Relaxed structures from a DFT study of the aqueous cleavage of the Si-Si bond of SiH2(OH)-SiH3 (a cluster model of silicon) by water; 3 further explicit waters

They can include metastable forms and fragments. Learned potentials proposed many of the starting structures.

The reactants' complex (14 H, 5 O and 2 Si atoms, singlet), relaxed in B3LYP-D4 in a continuum of water:
21
pbc="F F F"
O 0.423 -1.711 0.65
Si -0.237 -1.099 2.048
Si -1.206 1.02 1.718
O -1.171 -1.726 -1.456
O -1.063 0.852 -2.291
O 1.331 1.807 -1.377
O 2.591 -0.45 -0.486
H 1.821 1.022 -1.022
H -1.261 -2.033 2.595
H 0.881 -1.012 3.021
H -0.184 2.014 1.293
H -1.822 1.493 2.988
H -2.265 0.963 0.676
H -0.171 -1.758 -0.159
H -0.852 -2.282 -2.183
H -1.141 -0.794 -1.803
H -1.758 1.343 -1.828
H 1.162 2.365 -0.602
H -0.211 1.228 -1.948
H 1.868 -0.942 -0.028
H 3.265 -0.3 0.193

The products' complex (14 H, 5 O and 2 Si atoms, singlet), relaxed in B3LYP-D4 in a continuum of water:
21
pbc="F F F"
O -0.989 -0.508 -2.075
Si 0.581 -0.224 -2.466
Si -1.12 2.495 0.504
O -0.017 -1.134 2.173
O -1.497 -2.098 0.029
O 2.12 0.149 0.947
O 1.326 0.885 -1.509
H -1.179 -1.101 -1.297
H 0.57 0.352 -3.826
H 1.336 -1.503 -2.41
H -1.439 2.764 -0.918
H -1.262 1.05 0.793
H -2.063 3.256 1.363
H -0.551 -0.494 2.671
H 0.242 -1.807 2.824
H -0.971 -1.801 0.808
H -1.215 -3.011 -0.134
H 2.849 -0.488 0.91
H 1.624 0.607 -0.6
H 0.264 2.936 0.802
H 1.39 -0.325 1.41

An intermediate (14 H, 5 O and 2 Si atoms, singlet), relaxed in B3LYP-D4 in a continuum of water:
21
pbc="F F F"
O 0.166 0.548 1.368
Si -0.479 2.063 1.302
Si 2.833 0.024 -0.26
O -1.371 2.292 -0.087
O 0.46 -2.721 -1.016
O -2.762 0.013 -0.966
O -1.212 -1.446 0.464
H 1.092 0.4 0.859
H 0.6 3.073 1.353
H -1.45 2.185 2.404
H 2.772 -1.255 -1.102
H 4.195 -0.228 0.365
H 3.268 0.96 -1.377
H -0.909 2.608 -0.881
H -0.662 -0.699 0.893
H 1.294 -2.207 -1.013
H -2.396 0.891 -0.709
H -3.688 0.022 -0.676
H -1.885 -0.954 -0.138
H -0.564 -1.978 -0.13
H 0.699 -3.59 -0.654

An intermediate (14 H, 5 O and 2 Si atoms, singlet), relaxed in B3LYP-D4 in a continuum of water:
21
pbc="F F F"
O -0.721 -1.27 1.855
Si -1.435 -0.698 0.238
Si 0.348 -1.727 -0.94
O 1.558 1.924 0.284
O 1.284 0.351 2.197
O -2.034 0.178 -1.279
O -0.187 2.018 -1.522
H -0.523 -2.217 1.916
H -1.392 0.659 0.85
H -2.672 -1.522 0.379
H 0.697 -3.07 -0.385
H 0.082 -1.926 -2.398
H 1.604 -0.924 -0.862
H 2.395 1.675 -0.144
H 1.39 1.237 1.087
H 1.122 0.856 3.009
H -0.916 1.313 -1.507
H 0.805 1.911 -0.459
H -2.169 -0.385 -2.057
H 0.247 1.934 -2.385
H 0.518 -0.316 2.122
